Relaxed structures: amorphous Si65B35 oxynitride with 55% N

A learned potential made each cell by melting and quenching, and DFT then relaxed it at 0 K.

A cell of the glass, with its volume free (B15N33O27Si27), relaxed in r2SCAN+rVV10:
102
Lattice="10.705 0 0 0 10.705 0 0 0 10.705" pbc="T T T"
O 7.955 0.033 0.038
B 0.568 3.876 0.017
B 8.008 9.357 0.047
N 7.81 6.346 0.105
O 1.978 1.33 0.281
B 9.308 2.932 0.318
B 0.639 1.451 0.525
O 10.459 0.416 0.644
N 0.045 2.75 0.617
Si 10.534 9.475 0.628
N 8.733 4.134 0.73
N 2.527 6.944 0.82
N 9.02 8.739 0.909
O 2.973 4.463 1.039
Si 2.606 8.703 0.96
O 5.835 9.18 1.028
Si 8.693 7.127 1.426
O 9.902 6.046 1.65
N 1.083 9.133 1.694
B 9.13 4.869 1.98
O 4.976 0.214 2.416
N 3.597 8.522 2.401
Si 2.91 6.936 2.544
Si 5.112 9.292 2.483
O 4.353 2.972 2.57
Si 3.223 4.139 2.613
N 8.098 7.191 3.076
Si 4.382 1.477 3.201
N 8.517 4.658 3.205
Si 0.871 8.642 3.347
O 1.492 7.132 3.376
N 2.758 1.08 3.535
B 1.69 2.037 3.492
N 3.563 5.61 3.454
N 1.846 3.512 3.581
B 7.823 5.779 3.628
O 0.417 1.575 3.711
O 5.918 8.615 3.702
N 10.008 8.72 4.004
B 8.811 7.975 4.081
N 5.192 1.448 4.654
N 6.739 5.855 4.679
N 1.389 9.599 4.716
Si 6.596 7.598 4.835
Si 2.53 0.089 4.962
Si 0.954 4.156 4.952
O 6.954 3.086 5.116
Si 3.207 5.934 5.146
O 3.308 7.541 5.243
Si 0.164 1.585 5.328
N 8.159 8.076 5.362
Si 10.506 9.597 5.423
B 6.121 2.096 5.528
O 9.83 0.403 5.576
B 4.968 0.531 5.745
N 10.466 3.198 5.725
N 3.966 10.168 5.734
Si 7.114 4.596 5.788
N 1.746 5.288 5.882
N 1.762 1.275 6.005
O 5.671 7.978 6.115
Si 4.166 8.51 6.228
O 4.047 5.224 6.408
N 8.741 4.905 6.483
B 9.294 3.561 6.551
N 5.805 1.191 6.729
Si 8.615 8.338 6.99
N 10.24 9.058 7.056
O 6.347 4.157 7.193
O 8.632 2.644 7.346
Si 2.768 4.816 7.43
O 7.487 9.47 7.453
Si 2.246 1.634 7.619
O 2.241 3.301 7.682
O 3.77 8.063 7.739
B 8.557 5.537 7.816
N 8.49 6.951 8.014
Si 7.362 3.35 8.235
Si 5.364 1.167 8.37
N 1.343 0.429 8.535
O 5.969 6.509 8.544
Si 10.684 10.047 8.464
N 3.648 1.287 8.625
B 6.863 9.561 8.646
Si 4.412 6.925 8.749
O 9.359 0.213 8.834
N 3.225 5.654 8.927
O 6.353 2.325 9.012
N 8.164 4.68 8.991
N 5.687 10.305 9.034
Si 7.342 7.033 9.315
N 7.303 8.681 9.71
Si 2.619 0.435 9.755
O 0.291 9.097 9.788
B 8.743 0.778 9.922
O 8.73 2.13 10.101
N 0.931 4.915 10.057
O 4.647 7.743 10.118
Si 5.011 9.32 10.312
B 8.214 5.008 10.431
N 3.326 9.809 10.547
Si 2.402 5.535 10.553

A cell of the glass, with its volume free (B14N32O27Si27), relaxed in r2SCAN+rVV10:
100
Lattice="10.5351 0 0 0 10.5351 0 0 0 10.5351" pbc="T T T"
Si 5.62 2.538 0.102
O 5.892 4.138 0.074
B 3.16 7.033 0.161
O 3.019 8.353 0.159
O 7.251 8.818 0.165
O 10.193 1.854 0.314
O 9.558 8.003 0.393
Si 9.788 3.414 0.624
N 2.114 6.1 0.57
Si 8.004 7.393 0.619
B 10.288 9.154 0.606
N 2.541 0.147 1.194
Si 3.095 1.754 1.159
O 1.902 2.874 1.49
N 8.304 3.544 1.552
N 10.414 4.676 1.566
N 6.177 2.099 1.662
B 7.612 2.315 1.894
Si 1.32 5.482 1.907
N 10.334 9.911 1.88
N 8.141 6.609 2.2
O 8.363 1.274 2.342
B 2.783 3.451 2.445
Si 8.896 4.97 2.401
N 3.911 2.565 2.453
Si 1.472 10.162 2.48
B 5.322 2.693 2.638
O 0.636 6.536 2.894
Si 9.052 10.479 2.906
N 2.463 4.716 3.001
N 1.717 8.623 3.233
N 7.769 9.346 3.216
B 0.546 7.786 3.303
O 1.714 0.878 3.498
Si 8.328 7.764 3.558
O 5.817 3.404 3.706
O 0.109 2.937 3.871
O 9.902 8.115 3.892
N 9.206 4.883 4.124
O 5.413 9.397 4.081
B 6.69 9.886 4.057
N 9.875 0.431 4.396
B 10.5 4.193 4.387
B 2.571 8.217 4.359
Si 0.652 1.555 4.499
Si 2.572 5.172 4.674
N 4.602 1.294 4.88
O 7.054 0.284 4.999
Si 4.93 2.931 5.015
N 2.845 6.916 4.974
O 3.017 9.343 5.014
N 7.795 7.214 5.105
Si 4.332 10.214 5.095
N 1.001 4.734 5.275
N 3.841 4.191 5.464
Si 8.577 5.721 5.486
B 9.745 10.203 5.508
O 1.268 1.723 5.98
Si 6.022 0.95 6.173
N 6.042 2.657 6.342
O 7.377 5.013 6.293
Si 6.774 7.641 6.424
B 0.233 4.844 6.514
N 5.283 7.138 6.535
O 9.782 5.824 6.583
Si 3.628 7.068 6.567
N 9.693 9.583 6.631
N 4.924 10.236 6.748
Si 3.893 4.325 7.204
Si 6.795 3.861 7.256
O 7.312 0.624 7.352
Si 1.391 2.497 7.419
N 0.171 3.759 7.436
O 3.06 5.728 7.366
O 3.091 8.321 7.457
Si 8.475 9.871 7.688
N 3.038 2.916 7.823
N 7.479 8.463 7.804
Si 4.112 9.463 8.019
N 8.197 3.164 8.058
N 5.432 4.555 8.099
B 9.557 3.709 8.376
O 0.917 1.496 8.611
Si 7.792 1.608 8.629
N 8.933 0.392 9.016
O 3.114 10.34 8.982
O 5.149 8.817 9.108
B 3.245 2.966 9.284
Si 6.599 8.198 9.308
O 6.529 1.707 9.587
Si 5.639 5.419 9.644
Si 10.476 0.737 9.661
O 9.784 4.049 9.653
O 2.61 4.058 9.815
N 6.935 6.573 9.891
N 4.124 6.095 10.097
N 0.625 9.74 10.077
N 3.978 2.146 10.253
B 2.95 5.245 10.299
Si 2.349 9.755 10.279

A cell of the glass, with its volume free (B15N33O27Si27), relaxed in r2SCAN+rVV10:
102
Lattice="11.0316 0 0 0 11.0316 0 0 0 11.0316" pbc="T T T"
Si 4.654 10.968 0.089
Si 6.773 9.021 0.159
N 7.072 7.309 0.252
Si 1.378 5.557 0.407
O 5.757 0.968 0.675
O 0.812 0.285 0.777
Si 1.881 10.072 0.839
B 10.598 3.382 0.853
O 9.382 10.031 1.047
N 0.16 4.661 1.184
B 7.889 6.686 1.202
N 3.401 10.797 1.203
O 1.726 6.843 1.339
O 7.153 9.634 1.609
B 8.262 10.481 1.702
N 9.472 3.276 1.77
N 8.726 6.09 1.946
Si 6.312 1.249 2.16
N 1.449 9.078 2.239
N 7.994 0.715 2.281
O 6.785 2.812 2.347
Si 9.861 4.915 2.262
B 1.803 7.661 2.423
N 2.843 2.264 2.508
Si 8.362 2.374 2.566
Si 3.491 0.766 2.653
N 5.169 0.663 3.242
N 2.311 7.174 3.713
Si 1.388 9.994 3.71
O 10.206 4.952 3.848
O 2.723 10.899 3.791
O 0.107 11.014 3.834
Si 2.433 3.017 3.893
N 1.922 4.68 3.933
B 2.783 5.807 4.011
O 8.621 2.515 4.212
N 0.707 2.605 4.645
O 4.074 5.708 4.579
Si 0.417 4.319 4.677
Si 5.528 0.225 4.84
B 2.361 7.938 4.946
B 8.262 1.491 4.986
O 3.641 3.042 5.025
O 8.139 9.232 5.032
Si 0.118 1.052 5.062
O 5.572 9.631 5.068
N 1.522 9.072 5.17
N 7.133 0.737 5.345
O 9.403 0.752 5.613
Si 6.709 8.75 5.81
O 4.449 0.765 5.881
Si 4.405 6.517 5.944
O 3.163 7.566 6.014
Si 8.182 10.567 6.027
O 0.234 5.024 6.148
N 6.051 7.228 6.103
N 0.858 0.37 6.42
Si 3.952 2.218 6.355
Si 1.728 9.925 6.693
O 2.586 2.32 7.219
B 10.478 5.327 7.205
N 7.421 9.617 7.279
O 11.018 2.561 7.512
N 5.137 2.741 7.455
N 4.591 5.746 7.475
B 0.201 7.806 7.529
Si 1.236 1.55 7.614
N 3.066 10.26 7.567
Si 6.181 6.541 7.683
B 9.792 2.976 7.824
N 10.529 6.698 7.751
N 9.579 4.403 7.856
N 0.805 8.931 7.891
O 8.766 2.078 8.111
Si 5.232 4.301 8.153
N 6.819 5.044 8.208
B 7.375 9.04 8.603
N 6.847 7.67 8.778
Si 8.317 4.785 8.956
Si 5.128 1.977 9.074
B 7.839 2.328 9.109
Si 2.768 10.849 9.053
N 1.457 0.999 9.191
O 6.718 1.581 9.248
B 0.849 9.037 9.425
N 4.197 0.652 9.641
Si 10.312 6.897 9.581
N 4.766 3.606 9.716
N 8.745 6.228 9.774
O 10.05 0.22 9.892
O 8.066 3.459 9.882
B 7.535 7.04 9.939
N 7.869 9.546 9.911
N 10.56 8.56 9.992
O 0.575 6.111 10.091
N 1.946 9.588 10.162
B 3.721 4.147 10.437
Si 0.327 1.052 10.461
Si 9.477 9.844 10.452
O 10.93 2.559 10.849
O 5.282 9.476 10.82
N 2.737 4.751 10.972

A cell of the glass, with its volume free (B14N32O25Si26), relaxed in r2SCAN+rVV10:
97
Lattice="10.2066 0 0 0 10.2066 0 0 0 10.2066" pbc="T T T"
N 0.453 6.146 0.348
N 0.914 9.2 0.259
Si 8.186 4.066 0.449
O 2.773 7.226 0.434
N 8.265 0.243 0.463
Si 0.842 2.738 0.515
N 2.259 3.825 0.463
O 5.216 6.47 0.624
N 6.975 2.85 0.733
B 7.588 8.089 0.833
Si 9.594 9.439 1.104
N 8.963 7.849 1.198
Si 7.205 1.28 1.446
Si 3.943 6.909 1.526
O 4.305 2.77 1.625
Si 9.586 6.327 1.685
N 8.46 5.038 1.798
O 6.721 8.118 1.845
N 5.701 0.431 1.949
Si 3.215 4.01 1.896
N 0.535 2.404 2.1
O 4.231 8.274 2.362
Si 4.484 1.479 2.633
N 3.694 5.563 2.593
Si 5.666 9.036 2.61
N 9.835 10.005 2.679
O 8.06 1.728 2.787
Si 9.63 1.466 3.002
N 2.853 0.929 3.072
B 8.666 5.067 3.233
Si 1.679 2.226 3.369
N 9.841 5.934 3.441
N 2.633 3.594 3.478
B 0.112 9.189 3.757
O 5.287 1.929 3.944
B 2.599 10.06 4.003
O 7.785 4.569 4.142
O 6.016 8.901 4.196
Si 3.535 4.834 4.267
O 9.619 8.121 4.254
N 0.312 1.89 4.389
N 1.32 9.527 4.431
B 10.025 6.827 4.596
O 3.668 9.628 4.755
O 6.518 6.733 4.911
N 5.12 4.361 4.989
B 5.812 7.884 5.093
Si 6.653 5.142 5.157
Si 5.111 2.651 5.343
O 2.633 5.38 5.518
B 3.625 8.798 5.85
O 3.602 2.423 5.893
Si 0.304 2.111 6.04
N 0.262 6.535 5.98
Si 1.202 9.624 6.143
O 0.669 3.668 6.238
N 4.813 8.015 6.17
O 6.093 1.815 6.329
Si 1.315 5.151 6.513
O 2.428 8.604 6.538
N 1.504 1.03 6.643
O 7.298 4.812 6.606
O 9.144 1.469 6.654
N 9.872 9.296 6.877
Si 3.018 1.536 7.095
B 8.936 0.196 7.188
Si 9.893 7.602 7.29
O 3.946 0.162 7.371
B 4.927 7.645 7.557
N 8.277 7.193 7.692
Si 6.601 1.455 7.831
Si 8.006 5.471 7.889
N 7.721 0.154 8.027
O 9.595 5.129 8.016
N 1.864 4.903 8.249
N 5.939 6.81 8.176
O 7.148 2.895 8.355
O 0.884 7.498 8.43
B 7.183 7.614 8.479
O 4.105 8.257 8.496
B 3.702 9.536 8.505
N 3.147 2.355 8.554
Si 3.067 3.953 9.098
B 3.928 1.313 9.238
N 5.385 1.429 9.162
N 4.785 4.306 9.313
Si 0.412 4.954 9.296
B 7.723 9.806 9.417
Si 5.98 3.014 9.541
N 7.376 5.159 9.506
Si 5.729 5.736 9.502
N 3.171 0.076 9.629
N 7.275 8.49 9.632
B 1.757 0.119 10.049
O 1.096 1.319 9.991
N 9.777 3.613 10.018
Si 1.293 7.555 10.023

A cell of the glass, with its volume free (B14N32O27Si27), relaxed in r2SCAN+rVV10:
100
Lattice="10.5653 0 0 0 10.5653 0 0 0 10.5653" pbc="T T T"
N 6.384 9.36 0.013
B 9.323 3.875 0.063
O 4.373 7.581 0.21
Si 9.259 9.262 0.235
O 1.866 1.763 0.346
N 0.08 3.62 0.416
N 3.837 10.208 0.523
N 8.399 4.895 0.553
N 6.319 2.874 0.782
Si 3.018 2.633 1.136
O 6.641 6.786 1.129
Si 1.212 7.592 1.05
O 0.857 6.03 1.226
N 10.478 8.62 1.321
B 6.927 9.88 1.268
N 8.19 9.362 1.632
Si 0.751 4.502 1.707
Si 7.819 5.902 1.798
N 6.182 0.404 1.899
O 2.26 3.895 1.88
Si 4.44 0.175 2.027
Si 6.859 1.98 2.131
N 2.523 7.901 2.193
O 8.494 2.136 2.349
N 3.887 1.823 2.353
O 8.8 6.887 2.6
Si 9.266 8.444 2.557
B 3.287 6.897 2.776
O 7.213 4.891 2.9
B 2.649 9.177 2.928
N 10.259 4.273 3.123
O 1.514 9.845 3.243
O 0.527 1.753 3.335
Si 9.688 2.625 3.324
N 3.931 9.709 3.295
N 6.201 2.747 3.526
N 3.828 5.975 3.498
Si 4.559 2.427 3.83
B 6.717 4.061 3.818
O 0.429 6.41 3.929
O 9.72 8.963 4.035
B 10.4 5.193 4.232
B 3.411 5.119 4.541
Si 0.634 9.396 4.519
N 6.155 9.848 4.745
B 1.43 6.675 4.843
O 9.466 2.326 4.95
N 4.094 3.793 4.884
B 6.55 8.602 4.922
Si 4.535 10.19 4.885
Si 0.451 1.721 5.019
N 4.045 1.326 5.08
O 6.72 4.479 5.141
N 6.925 7.343 5.074
N 1.569 8.063 5.194
N 2.188 5.402 5.279
O 0.627 0.167 5.488
B 1.245 4.374 5.706
N 10.419 4.931 5.739
N 1.529 2.891 5.751
Si 3.221 2.598 5.95
Si 7.007 6.006 5.968
N 3.807 9.415 6.287
Si 5.401 3.849 6.413
Si 2.446 8.482 6.6
O 6.376 2.586 6.845
B 9.807 5.755 6.781
O 8.436 5.881 6.784
N 5.68 5.462 6.943
O 5.717 10.533 7.28
N 3.951 3.228 7.352
O 2.649 7.097 7.497
B 4.577 9.76 7.465
O 1.279 9.021 7.661
Si 6.472 1.289 7.835
O 8.073 0.997 8.006
N 10.442 6.556 7.97
Si 1.338 7.532 8.419
Si 5.469 5.678 8.591
B 9.528 7.29 8.747
O 0.092 1.77 8.828
N 4.212 9.439 8.8
Si 3.452 3.772 8.898
O 1.841 3.666 8.979
O 3.948 5.326 9.028
O 6.168 7.044 9.062
Si 9.091 1.441 9.184
O 6.306 4.439 9.246
N 5.69 1.368 9.397
N 9.045 8.145 9.563
N 8.583 2.968 9.753
Si 0.961 2.635 9.883
Si 5.142 10.395 9.918
N 1.849 7.92 10.035
O 9.25 0.223 10.246
Si 3.384 8.741 10.168
N 4.029 3.009 10.345
B 5.332 2.422 10.365
Si 7.269 3.845 10.361
Si 5.982 7.696 10.543

A cell of the glass, with its volume free (B15N33O27Si27), relaxed in r2SCAN+rVV10:
102
Lattice="10.4047 0 0 0 10.4047 0 0 0 10.4047" pbc="T T T"
Si 2.595 8.957 0.291
O 3.497 10.337 0.374
B 7.623 2.411 0.528
N 2.301 5.659 0.807
Si 1.436 4.219 0.93
B 9.737 1.269 1.024
N 8.981 2.521 1.147
Si 8.027 6.567 1.191
O 7.082 7.903 1.321
N 6.506 2.695 1.443
O 2.458 3.082 1.394
O 7.008 5.371 1.639
O 1.662 9.016 1.684
N 6.712 0.284 1.982
B 5.854 1.519 1.973
N 9.647 0.223 2.054
B 2.756 6.096 2.147
B 9.292 3.457 2.176
O 0.189 4.234 2.162
O 9.366 6.593 2.198
Si 6.294 9.015 2.197
Si 6.771 4.005 2.486
O 4.066 6.242 2.47
Si 0.826 10.103 2.577
N 4.58 1.745 2.661
Si 2.927 2.215 2.689
Si 8.171 0.109 2.92
N 4.867 8.78 2.892
N 1.701 1.113 2.958
Si 0.095 5.751 3.018
N 8.376 3.821 3.173
N 1.723 6.299 3.162
O 7.743 8.897 3.349
Si 4.645 7.315 3.605
N 5.724 4.036 3.838
Si 4.796 2.606 4.145
O 0.659 9.766 4.217
N 3.101 3.035 4.286
O 8.132 0.802 4.36
B 8.664 4.528 4.398
N 6.185 6.825 4.427
N 9.923 5.186 4.501
B 2.078 6.903 4.478
Si 1.62 0.672 4.629
N 3.427 7.28 4.841
Si 7.426 8.011 4.755
O 3.098 0.232 5.053
Si 6.184 5.176 5.061
N 5.286 1.448 5.341
O 1.031 7.113 5.326
B 4.41 0.214 5.419
O 7.726 4.716 5.388
B 7.938 0.269 5.648
N 8.729 7.345 5.643
N 1.067 1.843 5.782
Si 10.074 6.331 5.753
Si 2.431 3.051 5.9
N 7.549 9.314 5.922
O 4.798 9.435 5.984
O 5.144 4.973 6.28
Si 3.841 8.104 6.312
B 5.16 2.161 6.632
O 1.894 4.432 6.597
B 8.471 8.392 6.611
N 8.499 1.126 6.651
Si 10.186 1.428 6.903
O 2.401 8.575 6.915
N 3.786 2.599 6.954
O 10.371 5.691 7.196
B 1.265 5.322 7.478
N 4.693 7.286 7.54
N 6.216 2.34 7.595
N 0.346 0.05 7.762
Si 5.241 5.603 7.819
O 8.987 8.316 7.843
Si 7.961 2.159 7.926
Si 1.852 9.656 7.937
N 9.683 2.668 8.035
O 3.047 0.328 8.056
Si 3.339 1.897 8.419
N 6.743 5.239 8.432
O 1.822 5.939 8.557
O 1.92 2.518 8.823
B 5.964 2.089 8.998
O 4.16 5.145 9.014
Si 5.087 8.156 9.016
B 7.232 6.281 9.147
N 6.697 7.716 9.146
Si 0.371 2.573 9.313
Si 8.328 8.1 9.323
O 5.241 9.771 9.251
Si 0.006 10.051 9.434
N 4.659 1.718 9.528
N 1.401 9.067 9.493
N 7.328 2.028 9.59
Si 3.013 6.118 9.662
B 4.476 0.302 9.886
N 8.534 6.497 9.983
N 3.662 7.707 10.041
O 9.05 9.377 10.035
O 0.44 3.959 10.13
N 0.133 1.14 10.278
